Relaxed structures from a DFT study of the fcc Cu(111) / Ti-terminated C49 TiSi2(010) junction

They can include metastable forms and reference structures, such as a clean host or a free molecule. Learned potentials proposed many of the starting structures, and made any amorphous part.

The stack (Cu80Si42Ti28), relaxed in r2SCAN under constraints:
150
Lattice="5.0358 0 0 -2.6119 17.5341 0 0 0 33" pbc="T T F"
Cu 0.025 1.492 6.5
Cu 2.543 1.492 6.5
Cu 1.273 3.683 6.5
Cu 3.79 3.683 6.5
Cu 0.002 5.875 6.5
Cu 2.52 5.875 6.5
Cu 1.249 8.067 6.5
Cu 3.767 8.067 6.5
Cu -0.022 10.259 6.5
Cu 2.496 10.259 6.5
Cu -1.292 12.45 6.5
Cu 1.226 12.45 6.5
Cu -0.045 14.642 6.5
Cu 2.473 14.642 6.5
Cu -1.316 16.834 6.5
Cu 1.202 16.834 6.5
Cu 1.282 0.755 8.567
Cu 3.8 0.755 8.567
Cu 0.011 2.947 8.567
Cu 2.529 2.947 8.567
Cu 1.258 5.138 8.567
Cu 3.776 5.138 8.567
Cu -0.013 7.33 8.567
Cu 2.505 7.33 8.567
Cu -1.283 9.522 8.567
Cu 1.235 9.522 8.567
Cu -0.036 11.714 8.567
Cu 2.482 11.714 8.567
Cu -1.307 13.906 8.567
Cu 1.211 13.906 8.567
Cu -0.06 16.097 8.567
Cu 2.458 16.097 8.567
Cu 0.032 0.026 10.63
Cu 2.54 0.029 10.633
Cu 1.275 2.219 10.644
Cu 3.793 2.21 10.641
Cu 0.004 4.398 10.639
Cu 2.523 4.401 10.639
Cu 1.252 6.577 10.616
Cu 3.769 6.601 10.631
Cu -0.025 8.781 10.624
Cu 2.504 8.782 10.621
Cu -1.29 10.999 10.618
Cu 1.228 10.955 10.592
Cu -0.051 13.172 10.622
Cu 2.483 13.17 10.617
Cu -1.315 15.386 10.62
Cu 1.204 15.351 10.603
Cu 1.239 8.021 12.641
Cu 1.217 12.374 12.603
Cu 1.19 16.786 12.635
Cu 0.019 1.478 12.715
Cu 2.527 1.483 12.721
Cu 1.263 3.67 12.73
Cu 3.779 3.671 12.723
Cu -0.029 5.868 12.698
Cu 2.529 5.872 12.703
Cu 3.753 8.084 12.741
Cu -0.068 10.258 12.658
Cu 2.52 10.257 12.657
Cu -0.084 14.636 12.66
Cu 2.484 14.63 12.657
Cu -1.304 12.471 12.768
Cu -1.328 16.84 12.753
Cu 1.23 9.545 14.53
Cu 1.2 13.8 14.52
Cu 3.795 0.633 14.674
Cu 1.249 5.188 14.696
Cu 0.002 2.913 14.812
Cu 2.524 2.917 14.83
Cu -0.01 7.369 14.768
Cu 2.49 7.37 14.782
Cu -0.023 11.673 14.792
Cu 2.453 11.677 14.79
Cu -0.063 15.988 14.77
Cu 2.44 15.988 14.756
Cu 1.275 0.742 14.912
Cu 3.771 5.101 14.877
Cu -1.286 9.511 15.133
Cu -1.319 13.848 15.141
Si 1.24 6.639 16.837
Si 1.18 16.699 16.81
Ti 1.176 14.197 16.946
Ti 3.782 1.68 16.964
Ti 1.246 4.117 16.975
Ti 3.761 6.694 17
Ti 1.238 9.142 16.95
Ti -1.309 11.666 17.044
Ti -1.342 16.636 17.006
Si 1.21 11.67 17.081
Si 1.262 1.623 17.335
Si 3.767 4.172 17.315
Si -1.287 9.169 17.524
Si -1.335 14.162 17.528
Si 2.603 0.332 18.887
Si 2.433 5.461 18.886
Si 0.076 7.841 18.938
Si 2.336 15.493 18.935
Si -0.007 2.9 18.991
Si 2.412 10.47 18.983
Si 0.005 12.863 18.984
Ti 2.513 2.897 19.636
Ti 0.051 0.416 19.658
Ti -0.055 5.384 19.654
Ti 2.539 7.939 19.67
Ti -0.07 10.379 19.667
Ti 2.486 12.953 19.669
Ti -0.125 15.39 19.673
Si 1.269 1.645 21.645
Si 3.781 1.645 21.609
Si 1.246 4.152 21.609
Si 3.758 4.152 21.643
Si 1.237 6.653 21.641
Si 3.754 6.652 21.619
Si 1.225 9.157 21.622
Si -1.311 11.665 21.628
Si 1.189 14.174 21.623
Si -1.339 16.679 21.621
Si 1.178 16.678 21.641
Si -1.293 9.158 21.661
Si 1.207 11.666 21.655
Si -1.329 14.173 21.662
Ti 2.526 0.393 23.634
Ti -0.006 2.898 23.634
Ti 2.499 5.403 23.634
Ti -0.032 7.908 23.634
Ti 2.472 10.412 23.634
Ti -0.059 12.917 23.634
Ti 2.445 15.422 23.634
Si 0.008 0.393 24.236
Si 2.512 2.898 24.236
Si -0.019 5.403 24.236
Si 2.485 7.908 24.236
Si -0.046 10.412 24.236
Si 2.459 12.917 24.236
Si -0.073 15.422 24.236
Si 3.778 1.645 25.815
Si 1.247 4.15 25.815
Si 3.751 6.655 25.815
Si 1.22 9.16 25.815
Si -1.312 11.665 25.815
Si 1.193 14.17 25.815
Si -1.338 16.675 25.815
Ti 1.26 1.645 26.417
Ti 3.765 4.15 26.417
Ti 1.233 6.655 26.417
Ti -1.298 9.16 26.417
Ti 1.206 11.665 26.417
Ti -1.325 14.17 26.417
Ti 1.18 16.675 26.417

The stack (Cu80Si42Ti28), relaxed in r2SCAN under constraints:
150
Lattice="5.0358 0 0 -2.6119 17.5341 0 0 0 33" pbc="T T F"
Cu 0.025 1.492 6.5
Cu 2.543 1.492 6.5
Cu 1.273 3.683 6.5
Cu 3.79 3.683 6.5
Cu 0.002 5.875 6.5
Cu 2.52 5.875 6.5
Cu 1.249 8.067 6.5
Cu 3.767 8.067 6.5
Cu -0.022 10.259 6.5
Cu 2.496 10.259 6.5
Cu -1.292 12.45 6.5
Cu 1.226 12.45 6.5
Cu -0.045 14.642 6.5
Cu 2.473 14.642 6.5
Cu -1.316 16.834 6.5
Cu 1.202 16.834 6.5
Cu 1.282 0.755 8.567
Cu 3.8 0.755 8.567
Cu 0.011 2.947 8.567
Cu 2.529 2.947 8.567
Cu 1.258 5.138 8.567
Cu 3.776 5.138 8.567
Cu -0.013 7.33 8.567
Cu 2.505 7.33 8.567
Cu -1.283 9.522 8.567
Cu 1.235 9.522 8.567
Cu -0.036 11.714 8.567
Cu 2.482 11.714 8.567
Cu -1.307 13.906 8.567
Cu 1.211 13.906 8.567
Cu -0.06 16.097 8.567
Cu 2.458 16.097 8.567
Cu 0.027 0.02 10.642
Cu 2.548 0.02 10.641
Cu 1.276 2.202 10.626
Cu 3.792 2.212 10.641
Cu -0.008 4.398 10.614
Cu 2.535 4.395 10.614
Cu 1.252 6.586 10.613
Cu 3.768 6.599 10.621
Cu -0.037 8.783 10.608
Cu 2.516 8.781 10.611
Cu -1.291 10.986 10.617
Cu 1.227 10.976 10.616
Cu -0.053 13.175 10.618
Cu 2.485 13.173 10.621
Cu -1.312 15.367 10.63
Cu 1.204 15.367 10.635
Cu 1.259 3.698 12.639
Cu 1.233 8.11 12.61
Cu 1.211 12.46 12.645
Cu 0.008 1.471 12.717
Cu 2.534 1.467 12.721
Cu -0.034 5.859 12.661
Cu 2.533 5.853 12.664
Cu -0.071 10.228 12.662
Cu 2.518 10.228 12.664
Cu -1.304 12.404 12.738
Cu -0.078 14.61 12.705
Cu 2.48 14.613 12.7
Cu -1.328 16.81 12.727
Cu 1.188 16.812 12.732
Cu 3.777 3.65 12.751
Cu 3.753 8.021 12.765
Cu 1.249 6.683 14.53
Cu 1.218 10.938 14.54
Cu 1.266 2.315 14.68
Cu 1.2 15.296 14.702
Cu 0.022 0.036 14.82
Cu 2.536 0.035 14.837
Cu 0.006 4.495 14.762
Cu 2.511 4.496 14.775
Cu -0.006 8.806 14.798
Cu 2.471 8.809 14.799
Cu -0.044 13.113 14.787
Cu 2.458 13.114 14.774
Cu 3.786 2.21 14.913
Cu -1.321 15.382 14.885
Cu 3.767 6.636 15.146
Cu -1.302 10.971 15.139
Si 1.263 3.783 16.813
Si 1.203 13.842 16.838
Ti 1.271 1.268 16.97
Ti 3.785 3.845 17.009
Ti 1.266 6.285 16.952
Ti -1.285 8.815 17.049
Ti 1.204 11.339 16.957
Ti -1.318 13.788 17.006
Ti 1.196 16.363 16.979
Si 1.233 8.812 17.091
Si 3.792 1.323 17.337
Si -1.325 16.31 17.321
Si 3.777 6.318 17.532
Si -1.308 11.312 17.529
Si 2.452 2.615 18.891
Si 0.107 4.988 18.94
Si 2.366 12.641 18.943
Si 0.01 15.02 18.892
Si 0.025 0.048 18.997
Si 2.439 7.617 18.991
Si 0.03 10.012 18.99
Ti 2.541 0.05 19.642
Ti -0.033 2.53 19.664
Ti 2.568 5.091 19.68
Ti -0.043 7.527 19.675
Ti 2.512 10.102 19.674
Ti -0.096 12.542 19.676
Ti 2.498 15.098 19.661
Si 1.273 1.301 21.616
Si 1.264 3.802 21.648
Si 3.781 3.801 21.628
Si 1.252 6.306 21.63
Si -1.283 8.815 21.635
Si 1.217 11.324 21.63
Si -1.312 13.829 21.626
Si 1.205 13.828 21.648
Si 1.196 16.329 21.616
Si 3.785 1.301 21.651
Si 3.771 6.308 21.669
Si 1.235 8.815 21.662
Si -1.301 11.323 21.668
Si -1.316 16.328 21.65
Ti 0.022 0.047 23.642
Ti 2.527 2.552 23.642
Ti -0.005 5.056 23.642
Ti 2.5 7.561 23.642
Ti -0.031 10.066 23.642
Ti 2.473 12.571 23.642
Ti -0.058 15.076 23.642
Si 2.54 0.047 24.244
Si 0.009 2.552 24.244
Si 2.513 5.056 24.244
Si -0.018 7.561 24.244
Si 2.486 10.066 24.244
Si -0.045 12.571 24.244
Si 2.46 15.076 24.244
Si 1.274 1.299 25.823
Si 3.779 3.804 25.823
Si 1.248 6.309 25.823
Si -1.284 8.814 25.823
Si 1.221 11.319 25.823
Si -1.311 13.823 25.823
Si 1.194 16.328 25.823
Ti 3.792 1.299 26.425
Ti 1.261 3.804 26.425
Ti 3.766 6.309 26.425
Ti 1.234 8.814 26.425
Ti -1.297 11.319 26.425
Ti 1.207 13.823 26.425
Ti -1.324 16.328 26.425

The stack (Cu80Si42Ti28), relaxed in r2SCAN under constraints:
150
Lattice="5.0358 0 0 -2.6119 17.5341 0 0 0 33" pbc="T T F"
Cu 0.025 1.492 6.5
Cu 2.543 1.492 6.5
Cu 1.273 3.683 6.5
Cu 3.79 3.683 6.5
Cu 0.002 5.875 6.5
Cu 2.52 5.875 6.5
Cu 1.249 8.067 6.5
Cu 3.767 8.067 6.5
Cu -0.022 10.259 6.5
Cu 2.496 10.259 6.5
Cu -1.292 12.45 6.5
Cu 1.226 12.45 6.5
Cu -0.045 14.642 6.5
Cu 2.473 14.642 6.5
Cu -1.316 16.834 6.5
Cu 1.202 16.834 6.5
Cu 1.282 0.755 8.567
Cu 3.8 0.755 8.567
Cu 0.011 2.947 8.567
Cu 2.529 2.947 8.567
Cu 1.258 5.138 8.567
Cu 3.776 5.138 8.567
Cu -0.013 7.33 8.567
Cu 2.505 7.33 8.567
Cu -1.283 9.522 8.567
Cu 1.235 9.522 8.567
Cu -0.036 11.714 8.567
Cu 2.482 11.714 8.567
Cu -1.307 13.906 8.567
Cu 1.211 13.906 8.567
Cu -0.06 16.097 8.567
Cu 2.458 16.097 8.567
Cu 0.023 0.021 10.618
Cu 2.552 0.042 10.627
Cu 1.281 2.213 10.634
Cu 3.791 2.231 10.644
Cu 0.008 4.403 10.648
Cu 1.252 6.592 10.642
Cu 3.772 6.584 10.636
Cu -0.01 8.791 10.627
Cu 2.5 8.767 10.616
Cu -1.279 10.958 10.604
Cu 1.227 10.989 10.623
Cu -0.035 13.188 10.616
Cu 2.47 13.154 10.601
Cu -1.302 15.352 10.598
Cu 1.203 15.384 10.619
Cu 2.529 4.405 10.651
Cu 2.481 10.224 12.629
Cu -1.287 12.404 12.603
Cu 2.462 14.593 12.601
Cu -1.315 16.783 12.616
Cu 0.008 1.462 12.668
Cu 2.545 1.494 12.741
Cu 1.275 3.659 12.712
Cu -0.007 5.868 12.731
Cu 2.495 5.863 12.728
Cu 3.785 8.05 12.669
Cu 1.232 8.071 12.718
Cu 0.01 10.271 12.718
Cu 1.176 12.471 12.721
Cu -0.011 14.658 12.714
Cu 1.17 16.844 12.728
Cu 3.801 3.685 12.772
Cu 1.251 0.602 14.642
Cu -1.303 9.58 14.629
Cu 2.501 11.713 14.581
Cu -1.315 13.844 14.567
Cu 2.475 15.98 14.6
Cu 2.558 7.416 14.702
Cu 0.082 2.797 14.778
Cu 1.191 5.062 14.82
Cu 3.707 5.208 14.825
Cu 3.778 0.675 14.912
Cu 2.59 2.932 14.856
Cu 0.036 7.343 14.86
Cu 1.246 9.551 14.942
Cu -0.066 11.716 15.019
Cu 1.258 13.856 15.042
Cu -0.081 16.013 14.974
Ti 1.878 1.433 16.937
Ti 1.87 6.457 16.939
Ti 4.395 3.94 16.96
Ti -0.623 8.965 16.956
Ti 1.851 11.47 16.972
Ti -0.688 13.959 16.975
Ti 1.79 16.454 16.964
Si 1.878 3.944 17.115
Si -0.648 6.449 17.106
Si 4.397 1.433 17.202
Si 1.882 8.967 17.295
Si -0.716 16.459 17.328
Si -0.66 11.465 17.378
Si 1.822 13.961 17.404
Si 0.608 0.204 18.937
Si 3.123 2.688 18.899
Si 0.617 5.209 18.883
Si 3.17 7.677 18.91
Si 0.621 10.205 18.98
Si 3.103 12.708 19.007
Si 0.543 15.22 18.995
Ti 3.14 0.189 19.614
Ti 0.619 2.702 19.607
Ti 3.133 5.188 19.606
Ti 0.634 7.704 19.611
Ti 3.126 10.196 19.626
Ti 0.582 12.711 19.633
Ti -1.964 15.223 19.633
Si 1.888 1.447 21.575
Si 4.407 1.445 21.605
Si 1.881 3.946 21.598
Si 4.399 3.946 21.572
Si -0.64 6.446 21.6
Si 1.879 6.445 21.572
Si -0.65 8.946 21.582
Si 1.868 8.949 21.612
Si -0.669 11.455 21.624
Si 1.851 11.454 21.592
Si -0.69 13.967 21.595
Si 1.83 13.966 21.626
Si -0.708 16.474 21.618
Si 1.81 16.476 21.587
Ti 0.647 0.188 23.592
Ti 3.151 2.693 23.592
Ti 0.62 5.197 23.592
Ti 3.124 7.702 23.592
Ti 0.593 10.207 23.592
Ti 3.098 12.712 23.592
Ti 0.566 15.217 23.592
Si 3.165 0.188 24.195
Si 0.633 2.693 24.195
Si 3.138 5.197 24.195
Si 0.606 7.702 24.195
Si 3.111 10.207 24.195
Si 0.58 12.712 24.195
Si -1.952 15.217 24.195
Si 1.899 1.44 25.774
Si 4.403 3.945 25.774
Si 1.872 6.45 25.774
Si -0.659 8.955 25.774
Si 1.845 11.46 25.774
Si -0.686 13.964 25.774
Si 1.818 16.469 25.774
Ti 4.417 1.44 26.376
Ti 1.886 3.945 26.376
Ti -0.646 6.45 26.376
Ti 1.859 8.955 26.376
Ti -0.673 11.46 26.376
Ti 1.832 13.964 26.376
Ti -0.699 16.469 26.376

The stack (Cu79Si42Ti28), relaxed in r2SCAN under constraints:
149
Lattice="5.0358 0 0 -2.6119 17.5341 0 0 0 33" pbc="T T F"
Cu 0.025 1.492 6.5
Cu 2.543 1.492 6.5
Cu 1.273 3.683 6.5
Cu 3.79 3.683 6.5
Cu 0.002 5.875 6.5
Cu 2.52 5.875 6.5
Cu 1.249 8.067 6.5
Cu 3.767 8.067 6.5
Cu -0.022 10.259 6.5
Cu 2.496 10.259 6.5
Cu -1.292 12.45 6.5
Cu 1.226 12.45 6.5
Cu -0.045 14.642 6.5
Cu 2.473 14.642 6.5
Cu -1.316 16.834 6.5
Cu 1.202 16.834 6.5
Cu 1.282 0.755 8.567
Cu 3.8 0.755 8.567
Cu 0.011 2.947 8.567
Cu 2.529 2.947 8.567
Cu 1.258 5.138 8.567
Cu 3.776 5.138 8.567
Cu -0.013 7.33 8.567
Cu 2.505 7.33 8.567
Cu -1.283 9.522 8.567
Cu 1.235 9.522 8.567
Cu -0.036 11.714 8.567
Cu 2.482 11.714 8.567
Cu -1.307 13.906 8.567
Cu 1.211 13.906 8.567
Cu -0.06 16.097 8.567
Cu 2.458 16.097 8.567
Cu 1.283 2.201 10.617
Cu 3.783 2.204 10.621
Cu 0.003 4.389 10.609
Cu 2.52 4.419 10.625
Cu 1.254 6.6 10.626
Cu 3.763 6.603 10.627
Cu -0.021 8.793 10.627
Cu 2.497 8.796 10.632
Cu -1.29 10.981 10.627
Cu 1.226 10.978 10.627
Cu -0.046 13.182 10.603
Cu 2.474 13.164 10.608
Cu -1.314 15.368 10.621
Cu 1.2 15.367 10.624
Cu -2.583 17.513 10.623
Cu 2.546 0.016 10.674
Cu 0.014 1.393 12.592
Cu -0.013 5.838 12.637
Cu 2.458 14.63 12.644
Cu 1.279 3.661 12.663
Cu 3.752 3.668 12.668
Cu 2.506 5.878 12.733
Cu 1.236 8.073 12.688
Cu 3.753 8.077 12.696
Cu -0.037 10.267 12.712
Cu 2.483 10.268 12.702
Cu -1.281 12.468 12.666
Cu 1.184 12.467 12.661
Cu -0.063 14.66 12.682
Cu 2.531 1.476 12.752
Cu -1.333 16.769 12.791
Cu 1.196 16.768 12.789
Cu -0.002 2.817 14.527
Cu 2.465 11.862 14.626
Cu 1.233 0.694 14.744
Cu 3.824 0.691 14.749
Cu -0.018 7.263 14.675
Cu -1.332 14.034 14.69
Cu 1.209 14.036 14.683
Cu 1.227 5.062 14.751
Cu 3.781 5.067 14.77
Cu 2.493 7.361 14.794
Cu -1.308 9.549 14.798
Cu 1.236 9.55 14.78
Cu -0.048 11.712 14.883
Cu 2.515 2.926 15.009
Cu -0.07 16.129 15.025
Ti 2.449 15.963 16.649
Si 2.456 13.439 16.724
Si 0.006 0.933 16.926
Ti 2.525 0.913 16.936
Ti -0.027 3.463 16.885
Si -0.026 5.946 16.87
Ti 2.488 5.901 16.933
Ti -0.027 8.468 16.906
Ti 2.476 10.915 16.91
Ti -0.062 13.471 16.893
Si 2.488 8.427 17.141
Si -0.042 10.964 17.302
Si 2.496 3.414 17.394
Si -0.073 15.955 17.375
Si 3.789 7.155 18.811
Si -1.383 12.274 18.808
Si 1.322 14.649 18.761
Si -1.431 17.242 18.816
Si 3.832 2.109 18.866
Si 1.158 4.726 18.872
Si 1.245 9.68 18.906
Ti -1.285 9.701 19.543
Ti 1.17 12.184 19.549
Ti -1.27 14.742 19.541
Ti 1.144 17.159 19.535
Ti 1.28 2.193 19.555
Ti 3.719 4.652 19.562
Ti 1.253 7.197 19.554
Si 0 0.917 21.537
Si 2.518 0.92 21.511
Si -0.013 3.427 21.512
Si 2.505 3.424 21.547
Si -0.025 5.934 21.533
Si 2.494 5.935 21.51
Si -0.033 8.436 21.504
Si 2.489 8.437 21.536
Si -0.051 10.947 21.538
Si 2.471 10.944 21.504
Si -0.054 13.447 21.506
Si 2.464 13.45 21.529
Si -0.072 15.949 21.542
Si 2.445 15.949 21.5
Ti 3.775 2.174 23.522
Ti 1.243 4.679 23.522
Ti 3.748 7.184 23.522
Ti 1.216 9.689 23.522
Ti -1.315 12.194 23.522
Ti 1.19 14.698 23.522
Ti -1.342 17.203 23.522
Si 1.257 2.174 24.124
Si 3.761 4.679 24.124
Si 1.23 7.184 24.124
Si -1.302 9.689 24.124
Si 1.203 12.194 24.124
Si -1.328 14.698 24.124
Si 1.176 17.203 24.124
Si 2.522 0.922 25.703
Si -0.009 3.427 25.703
Si 2.495 5.931 25.703
Si -0.036 8.436 25.703
Si 2.469 10.941 25.703
Si -0.063 13.446 25.703
Si 2.442 15.951 25.703
Ti 0.004 0.922 26.305
Ti 2.509 3.427 26.305
Ti -0.022 5.931 26.305
Ti 2.482 8.436 26.305
Ti -0.049 10.941 26.305
Ti 2.455 13.446 26.305
Ti -0.076 15.951 26.305

The stack (Cu78Si42Ti28), relaxed in r2SCAN under constraints:
148
Lattice="5.0358 0 0 -2.6119 17.5341 0 0 0 33" pbc="T T F"
Cu 0.025 1.492 6.5
Cu 2.543 1.492 6.5
Cu 1.273 3.683 6.5
Cu 3.79 3.683 6.5
Cu 0.002 5.875 6.5
Cu 2.52 5.875 6.5
Cu 1.249 8.067 6.5
Cu 3.767 8.067 6.5
Cu -0.022 10.259 6.5
Cu 2.496 10.259 6.5
Cu -1.292 12.45 6.5
Cu 1.226 12.45 6.5
Cu -0.045 14.642 6.5
Cu 2.473 14.642 6.5
Cu -1.316 16.834 6.5
Cu 1.202 16.834 6.5
Cu 1.282 0.755 8.567
Cu 3.8 0.755 8.567
Cu 0.011 2.947 8.567
Cu 2.529 2.947 8.567
Cu 1.258 5.138 8.567
Cu 3.776 5.138 8.567
Cu -0.013 7.33 8.567
Cu 2.505 7.33 8.567
Cu -1.283 9.522 8.567
Cu 1.235 9.522 8.567
Cu -0.036 11.714 8.567
Cu 2.482 11.714 8.567
Cu -1.307 13.906 8.567
Cu 1.211 13.906 8.567
Cu -0.06 16.097 8.567
Cu 2.458 16.097 8.567
Cu 0.029 0.014 10.605
Cu 2.543 0.014 10.605
Cu 1.273 2.224 10.613
Cu 3.791 2.217 10.588
Cu 0.002 4.415 10.617
Cu 2.519 4.419 10.618
Cu 1.248 6.61 10.629
Cu 3.765 6.614 10.614
Cu -0.021 8.795 10.649
Cu -0.042 13.149 10.626
Cu 2.472 13.151 10.625
Cu -1.316 15.353 10.616
Cu 1.204 15.351 10.614
Cu 2.495 8.801 10.652
Cu -1.293 10.961 10.664
Cu 1.229 10.957 10.676
Cu 0.004 1.472 12.633
Cu 2.539 1.471 12.634
Cu 1.258 3.673 12.681
Cu 3.773 3.656 12.658
Cu -0.033 5.884 12.666
Cu 2.517 5.888 12.676
Cu 1.237 8.087 12.718
Cu 3.751 8.089 12.714
Cu -1.308 12.404 12.719
Cu 1.214 12.399 12.718
Cu -0.04 14.6 12.667
Cu 2.446 14.596 12.677
Cu -1.328 16.807 12.679
Cu 1.193 16.822 12.661
Cu -0.035 10.242 12.809
Cu 2.482 10.243 12.855
Cu 0.019 0.143 14.712
Cu 2.552 0.13 14.707
Cu -0.013 2.814 14.701
Cu 2.519 2.799 14.706
Cu 1.234 5.158 14.657
Cu -0.01 7.331 14.721
Cu 2.505 7.341 14.74
Cu 2.458 13.141 14.748
Cu -0.064 13.152 14.729
Cu -1.309 15.322 14.663
Cu 3.755 4.976 14.776
Cu 1.206 15.503 14.782
Cu -1.246 9.526 14.898
Cu 1.172 10.956 14.901
Si 1.27 1.474 16.297
Ti 1.25 8.984 16.677
Ti -1.321 11.496 16.678
Ti 3.788 1.475 16.798
Si 1.265 6.473 16.773
Si -1.337 14.007 16.782
Ti 1.278 3.936 16.866
Ti 3.781 6.473 16.867
Ti 1.182 14.009 16.871
Ti -1.35 16.545 16.868
Si -1.267 8.989 17.206
Si 1.196 11.491 17.207
Si 3.789 3.957 17.273
Si 1.175 16.526 17.271
Si 2.431 0.335 18.736
Si 0.11 2.612 18.735
Si 0.088 7.705 18.727
Si -0.159 12.774 18.729
Si 2.458 5.297 18.775
Si 2.482 10.24 18.778
Si 2.504 15.186 18.778
Ti -0.036 10.24 19.441
Ti 4.992 0.176 19.506
Ti 2.584 2.771 19.505
Ti -0.029 5.199 19.478
Ti 2.553 7.763 19.477
Ti 2.411 12.718 19.477
Ti -0.044 15.282 19.477
Si 3.788 1.473 21.446
Si 1.26 3.978 21.441
Si 3.777 6.48 21.44
Si 1.241 8.985 21.433
Si -1.313 11.495 21.433
Si 1.187 14.001 21.44
Si -1.331 16.503 21.441
Si 1.27 1.473 21.465
Si 3.781 3.978 21.477
Si 1.255 6.484 21.462
Si -1.273 8.988 21.469
Si 1.201 11.492 21.469
Si -1.327 13.996 21.462
Si 1.183 16.503 21.477
Ti 2.536 0.221 23.458
Ti 0.004 2.725 23.458
Ti 2.509 5.23 23.458
Ti -0.022 7.735 23.458
Ti 2.482 10.24 23.458
Ti -0.049 12.745 23.458
Ti 2.455 15.25 23.458
Si 0.018 0.221 24.06
Si 2.522 2.725 24.06
Si -0.009 5.23 24.06
Si 2.496 7.735 24.06
Si -0.036 10.24 24.06
Si 2.469 12.745 24.06
Si -0.063 15.25 24.06
Si 3.788 1.473 25.64
Si 1.257 3.978 25.64
Si 3.761 6.483 25.64
Si 1.23 8.988 25.64
Si -1.301 11.493 25.64
Si 1.203 13.997 25.64
Si -1.328 16.502 25.64
Ti 1.27 1.473 26.242
Ti 3.775 3.978 26.242
Ti 1.243 6.483 26.242
Ti -1.288 8.988 26.242
Ti 1.216 11.493 26.242
Ti -1.315 13.997 26.242
Ti 1.19 16.502 26.242

The stack (Cu79Si42Ti28), relaxed in r2SCAN under constraints:
149
Lattice="5.0358 0 0 -2.6119 17.5341 0 0 0 33" pbc="T T F"
Cu 0.025 1.492 6.5
Cu 2.543 1.492 6.5
Cu 1.273 3.683 6.5
Cu 3.79 3.683 6.5
Cu 0.002 5.875 6.5
Cu 2.52 5.875 6.5
Cu 1.249 8.067 6.5
Cu 3.767 8.067 6.5
Cu -0.022 10.259 6.5
Cu 2.496 10.259 6.5
Cu -1.292 12.45 6.5
Cu 1.226 12.45 6.5
Cu -0.045 14.642 6.5
Cu 2.473 14.642 6.5
Cu -1.316 16.834 6.5
Cu 1.202 16.834 6.5
Cu 1.282 0.755 8.567
Cu 3.8 0.755 8.567
Cu 0.011 2.947 8.567
Cu 2.529 2.947 8.567
Cu 1.258 5.138 8.567
Cu 3.776 5.138 8.567
Cu -0.013 7.33 8.567
Cu 2.505 7.33 8.567
Cu -1.283 9.522 8.567
Cu 1.235 9.522 8.567
Cu -0.036 11.714 8.567
Cu 2.482 11.714 8.567
Cu -1.307 13.906 8.567
Cu 1.211 13.906 8.567
Cu -0.06 16.097 8.567
Cu 2.458 16.097 8.567
Cu 0.028 0.024 10.613
Cu 2.544 0.039 10.625
Cu 1.289 2.224 10.623
Cu 3.775 2.227 10.622
Cu 0.005 4.386 10.643
Cu 1.259 6.583 10.606
Cu 3.763 6.586 10.605
Cu -0.019 8.786 10.618
Cu 2.501 8.787 10.616
Cu -1.289 10.977 10.63
Cu 1.23 10.976 10.63
Cu -0.043 13.177 10.632
Cu 2.477 13.167 10.618
Cu -1.303 15.367 10.616
Cu 1.195 15.369 10.617
Cu 2.524 4.393 10.654
Cu 0.007 1.568 12.599
Cu -0.011 5.864 12.65
Cu 2.46 14.648 12.642
Cu 2.526 1.49 12.746
Cu 2.509 5.837 12.69
Cu 1.264 8.023 12.663
Cu 3.73 8.022 12.669
Cu -0.035 10.217 12.703
Cu 2.486 10.218 12.716
Cu -1.305 12.411 12.696
Cu 1.214 12.413 12.69
Cu -0.059 14.614 12.732
Cu -1.307 16.825 12.671
Cu 1.168 16.832 12.668
Cu 1.255 3.721 12.788
Cu 3.779 3.722 12.796
Cu 0.024 0.141 14.536
Cu -0.017 8.628 14.633
Cu 1.232 6.456 14.695
Cu 3.776 6.458 14.703
Cu 2.467 13.224 14.682
Cu 1.23 2.268 14.754
Cu 3.818 2.261 14.752
Cu -1.282 10.942 14.807
Cu 1.21 10.937 14.788
Cu -0.044 13.131 14.795
Cu -1.337 15.425 14.775
Cu 1.217 15.427 14.759
Cu 2.496 8.775 14.892
Cu 2.542 0.031 15.012
Cu 2.513 4.362 15.033
Ti -0.013 4.522 16.656
Si -0.019 7.045 16.743
Si 0.007 2.019 16.927
Ti 2.524 2.038 16.941
Ti 2.498 7.015 16.901
Ti -0.044 9.57 16.915
Ti 2.461 12.019 16.912
Si 2.462 14.54 16.873
Ti -0.053 14.583 16.936
Ti 2.461 17.024 16.889
Si -0.054 12.058 17.142
Si 2.474 9.522 17.304
Si 2.509 4.53 17.38
Si -0.061 17.07 17.397
Si 3.869 3.244 18.821
Si 1.116 5.836 18.77
Si -1.221 8.215 18.816
Si -1.354 13.331 18.816
Si 1.215 0.843 18.87
Si 1.189 10.807 18.911
Si 1.276 15.759 18.876
Ti 1.293 3.326 19.542
Ti 3.707 5.745 19.546
Ti -1.317 10.785 19.549
Ti 3.766 0.758 19.561
Ti 1.263 8.301 19.555
Ti 1.181 13.289 19.56
Ti -1.285 15.833 19.567
Si 0.011 2.034 21.543
Si 2.529 2.031 21.518
Si -0.011 4.537 21.506
Si 2.507 4.536 21.549
Si -0.03 7.035 21.536
Si 2.488 7.038 21.512
Si -0.037 9.541 21.511
Si 2.484 9.538 21.545
Si -0.056 12.049 21.542
Si 2.467 12.049 21.511
Si -0.06 14.551 21.517
Si 2.459 14.552 21.54
Si 2.447 17.058 21.518
Si -0.071 17.061 21.553
Ti 1.27 0.777 23.529
Ti 3.775 3.282 23.529
Ti 1.244 5.787 23.529
Ti 3.748 8.291 23.529
Ti 1.217 10.796 23.529
Ti -1.315 13.301 23.529
Ti 1.19 15.806 23.529
Si 3.788 0.777 24.131
Si 1.257 3.282 24.131
Si 3.761 5.787 24.131
Si 1.23 8.291 24.131
Si -1.301 10.796 24.131
Si 1.203 13.301 24.131
Si -1.328 15.806 24.131
Si 2.523 2.029 25.711
Si -0.009 4.534 25.711
Si 2.496 7.039 25.711
Si -0.036 9.544 25.711
Si 2.469 12.049 25.711
Si -0.062 14.554 25.711
Si 2.442 17.058 25.711
Ti 0.005 2.029 26.313
Ti 2.509 4.534 26.313
Ti -0.022 7.039 26.313
Ti 2.482 9.544 26.313
Ti -0.049 12.049 26.313
Ti 2.455 14.554 26.313
Ti -0.076 17.058 26.313
